Relaxed structures: Pmc21 AlInN2(010) [wurtzite (10-10)] on P63mc AlN(11-20)

3 cells of AlInN2(010) on 2 of AlN(11-20), with [001] along [1-100]; the film is strained by +0.8% and +0.1% in the plane and −0.3% along its normal. The learned potential PET-MAD placed the film on the substrate, for up to three pairs of terminations. DFT then relaxed up to 6 Å on each side of the interface, with the rest of the substrate held and the rest of the film rigid, and the same atoms of each slab alone.

The strained slab of Pmc21 AlInN2(010) [wurtzite (10-10)] alone (24 Al, 24 In and 48 N atoms), relaxed in r2SCAN+rVV10:
96
Lattice="0 5.3721 0 -9.9436 0 0 0 0 34.56" pbc="T T F"
N -7.069 3.984 6.905
N -3.755 3.984 6.905
N -0.44 3.984 6.905
In -7.069 0.658 7.029
In -3.755 0.658 7.029
In -0.44 0.658 7.029
Al -8.727 3.51 7.66
Al -5.412 3.51 7.66
Al -2.098 3.51 7.66
N -8.727 1.627 7.896
N -5.412 1.627 7.896
N -2.098 1.627 7.896
N -8.727 4.315 9.437
N -5.412 4.315 9.437
N -2.098 4.315 9.437
Al -8.727 0.816 9.631
Al -5.412 0.816 9.631
Al -2.098 0.816 9.631
N -7.069 1.345 10.443
N -3.755 1.345 10.443
N -0.44 1.345 10.443
In -7.069 3.534 10.507
In -3.755 3.534 10.507
In -0.44 3.534 10.507
In -7.069 0.834 12.547
In -3.754 0.834 12.547
In -0.44 0.834 12.547
N -7.069 4.021 12.632
N -3.754 4.021 12.632
N -0.44 4.021 12.632
Al -8.726 3.511 13.486
Al -5.411 3.511 13.486
Al -2.097 3.511 13.486
N -8.726 1.632 13.632
N -5.412 1.632 13.632
N -2.097 1.632 13.632
N -8.726 4.318 15.183
N -5.412 4.318 15.183
N -2.097 4.318 15.183
Al -8.726 0.825 15.329
Al -5.411 0.825 15.329
Al -2.097 0.825 15.329
N -7.069 1.335 16.183
N -3.754 1.335 16.183
N -0.44 1.335 16.183
In -7.069 3.52 16.268
In -3.754 3.52 16.268
In -0.44 3.52 16.268
In -7.069 0.834 18.293
In -3.754 0.834 18.293
In -0.44 0.834 18.293
N -7.069 4.021 18.379
N -3.754 4.021 18.379
N -0.44 4.021 18.379
Al -8.726 3.511 19.233
Al -5.411 3.511 19.233
Al -2.097 3.511 19.233
N -8.726 1.632 19.379
N -5.412 1.632 19.379
N -2.097 1.632 19.379
N -8.726 4.318 20.93
N -5.412 4.318 20.93
N -2.097 4.318 20.93
Al -8.726 0.825 21.075
Al -5.411 0.825 21.075
Al -2.097 0.825 21.075
N -7.069 1.335 21.93
N -3.754 1.335 21.93
N -0.44 1.335 21.93
In -7.069 3.52 22.015
In -3.754 3.52 22.015
In -0.44 3.52 22.015
In -7.07 0.848 24.043
In -3.755 0.848 24.043
In -0.441 0.848 24.043
N -7.069 4.032 24.112
N -3.755 4.032 24.112
N -0.44 4.032 24.112
Al -8.726 3.501 24.916
Al -5.412 3.501 24.916
Al -2.097 3.501 24.916
N -8.727 1.628 25.124
N -5.413 1.628 25.124
N -2.098 1.628 25.124
N -8.728 4.305 26.659
N -5.414 4.305 26.659
N -2.099 4.305 26.659
Al -8.726 0.814 26.89
Al -5.411 0.814 26.89
Al -2.096 0.814 26.89
In -7.071 3.326 27.506
In -3.756 3.326 27.506
In -0.442 3.326 27.506
N -7.069 1.288 27.659
N -3.755 1.288 27.659
N -0.44 1.288 27.659
